Relaxed surfaces of NiFe3 (Fm-3m)

Miller indices refer to the conventional cell with roughly a = 5.7 Å. A slab's termination, or an adsorbate's site, needn't be the most stable one. Unless it was free, the lattice is the bulk crystal's, which may come from another functional.

A (110) slab (18 Fe and 6 Ni atoms, net moment 56.3 μB), relaxed in r2SCAN:
24
Lattice="4.033 0 0 0 5.7036 0 0 0 24.2226" pbc="T T F"
Fe 2.017 1.399 7.065
Fe 0 2.852 7.125
Fe 2.017 4.305 7.065
Ni 0 0 7.193
Fe 2.017 0 9.092
Fe 0 1.435 9.078
Ni 2.017 2.852 9.087
Fe 0 4.269 9.078
Ni 0 0 11.093
Fe 2.017 1.427 11.106
Fe 0 2.852 11.114
Fe 2.017 4.277 11.106
Fe 2.017 0 13.109
Fe 0 1.425 13.116
Ni 2.017 2.852 13.129
Fe 0 4.278 13.116
Ni 0 0 15.135
Fe 2.017 1.417 15.144
Fe 0 2.852 15.13
Fe 2.017 4.287 15.144
Ni 2.017 2.852 17.029
Fe 2.017 0 17.098
Fe 0 1.453 17.158
Fe 0 4.25 17.158

A (111) slab (12 Fe and 4 Ni atoms, net moment 38.2 μB), relaxed in r2SCAN with the first 6 atoms held:
16
Lattice="4.033 0 0 -2.0165 3.4927 0 0 0 26.4886" pbc="T T F"
Fe 0 0 11.186
Ni 0 2.328 12.009
Fe 2.017 1.164 12.833
Fe 0 0 13.656
Fe 0 2.328 14.479
Ni 2.017 1.164 15.302
Fe 0 2.328 7.218
Fe 2.017 1.164 8.012
Ni 0 0 8.648
Fe 0 2.328 9.538
Fe 2.017 1.164 10.385
Fe 0 0 16.104
Fe 0 2.328 16.954
Fe 2.017 1.164 17.906
Ni 0 0 18.487
Fe 0 2.328 19.278

A (331) slab (48 Fe and 16 Ni atoms, net moment 151.4 μB), relaxed in r2SCAN:
64
Lattice="4.033 0 0 0 17.5795 0 0 0 24.6079" pbc="T T F"
Fe 0 2.755 7.247
Fe 2.017 1.249 7.46
Fe 0 10.118 7.505
Ni 2.017 8.776 7.892
Ni 0 17.563 7.875
Fe 0 7.411 8.038
Fe 2.017 16.181 8.054
Fe 2.017 6.014 8.394
Fe 0 14.796 8.463
Fe 2.017 13.395 8.691
Fe 0 4.659 8.768
Ni 2.017 3.24 8.955
Ni 0 12.025 9.08
Fe 2.017 10.71 9.24
Fe 0 1.854 9.371
Fe 2.017 0.437 9.714
Fe 0 9.268 9.681
Fe 2.017 7.852 10.025
Fe 0 16.637 10.045
Ni 0 6.498 10.339
Ni 2.017 15.258 10.349
Fe 2.017 5.084 10.637
Fe 0 13.88 10.67
Fe 0 3.706 11.008
Fe 2.017 12.497 10.983
Fe 2.017 2.323 11.299
Fe 0 11.109 11.326
Ni 2.017 9.73 11.627
Ni 0 0.927 11.669
Fe 0 8.337 11.982
Fe 2.017 17.115 11.997
Fe 2.017 6.943 12.292
Fe 0 15.726 12.316
Fe 0 5.554 12.611
Fe 2.017 14.331 12.626
Ni 2.017 4.162 12.939
Ni 0 12.938 12.981
Fe 0 2.766 13.309
Fe 2.017 11.559 13.282
Fe 2.017 1.382 13.6
Fe 0 10.172 13.625
Fe 2.017 8.788 13.938
Fe 0 0.005 13.971
Ni 0 7.41 14.259
Ni 2.017 16.171 14.269
Fe 2.017 6.031 14.563
Fe 0 14.816 14.582
Fe 0 4.652 14.894
Fe 2.017 13.4 14.926
Fe 2.017 3.235 15.237
Fe 0 11.958 15.368
Ni 2.017 10.644 15.528
Ni 0 1.849 15.653
Fe 2.017 0.43 15.84
Fe 0 9.274 15.917
Fe 2.017 7.872 16.145
Fe 0 16.655 16.214
Fe 0 6.488 16.554
Fe 2.017 15.257 16.569
Ni 2.017 5.106 16.733
Ni 0 13.892 16.716
Fe 0 3.84 17.148
Fe 2.017 12.55 17.103
Fe 2.017 2.334 17.361

A (311) slab (36 Fe and 12 Ni atoms, net moment 114.6 μB), relaxed in r2SCAN:
48
Lattice="4.033 0 0 0 13.376 0 0 0 24.4581" pbc="T T F"
Fe 0 1.58 7.177
Fe 0 12.329 7.538
Fe 2.017 5.378 7.569
Ni 2.017 3.016 8.05
Ni 0 9.869 8.11
Fe 2.017 0.595 8.311
Fe 0 7.357 8.346
Fe 0 4.884 8.779
Fe 2.017 11.558 8.764
Fe 2.017 9.082 9.112
Fe 0 2.465 9.291
Ni 2.017 6.693 9.589
Ni 0 0.026 9.675
Fe 2.017 4.265 10.089
Fe 0 10.975 10.096
Fe 2.017 1.806 10.542
Fe 0 8.501 10.482
Fe 0 6.089 10.931
Fe 2.017 12.759 10.942
Ni 0 3.671 11.39
Ni 2.017 10.313 11.354
Fe 0 1.224 11.815
Fe 2.017 7.906 11.783
Fe 2.017 5.485 12.213
Fe 0 12.148 12.245
Fe 2.017 3.032 12.643
Fe 0 9.726 12.676
Ni 2.017 0.585 13.069
Ni 0 7.319 13.105
Fe 0 4.873 13.516
Fe 2.017 11.543 13.527
Fe 0 2.45 13.916
Fe 2.017 9.131 13.976
Fe 2.017 6.657 14.362
Fe 0 13.367 14.369
Ni 2.017 4.23 14.784
Ni 0 10.939 14.869
Fe 2.017 1.791 15.167
Fe 0 8.55 15.346
Fe 0 6.074 15.694
Fe 2.017 12.748 15.679
Fe 0 3.661 16.147
Fe 2.017 10.275 16.113
Ni 2.017 7.763 16.348
Ni 0 1.24 16.408
Fe 2.017 5.303 16.92
Fe 0 12.254 16.89
Fe 2.017 2.676 17.281

A (211) slab (27 Fe and 9 Ni atoms, net moment 85.5 μB), relaxed in r2SCAN:
36
Lattice="4.033 0 0 0 9.8788 0 0 0 23.4539" pbc="T T F"
Fe 2.017 2.546 7.129
Fe 2.017 5.032 7.132
Fe 2.017 7.549 7.16
Ni 2.017 0.109 7.292
Fe 0 9.018 8.143
Fe 0 1.647 8.226
Fe 0 4.092 8.185
Ni 0 6.582 8.199
Fe 2.017 0.842 9.436
Ni 2.017 3.297 9.414
Fe 2.017 5.764 9.372
Fe 2.017 8.228 9.406
Fe 0 2.474 10.567
Fe 0 4.937 10.556
Fe 0 7.398 10.554
Ni 0 9.86 10.559
Fe 2.017 1.646 11.727
Fe 2.017 4.128 11.718
Ni 2.017 6.586 11.727
Fe 2.017 9.044 11.736
Fe 0 0.819 12.887
Ni 0 3.312 12.895
Fe 0 5.773 12.899
Fe 0 8.235 12.898
Fe 2.017 2.451 14.018
Fe 2.017 4.943 14.048
Ni 2.017 9.875 14.04
Fe 2.017 7.408 14.082
Fe 0 1.646 15.228
Fe 0 4.154 15.311
Ni 0 6.59 15.255
Fe 0 9.08 15.269
Ni 2.017 3.184 16.161
Fe 2.017 0.747 16.325
Fe 2.017 5.623 16.294
Fe 2.017 8.14 16.322
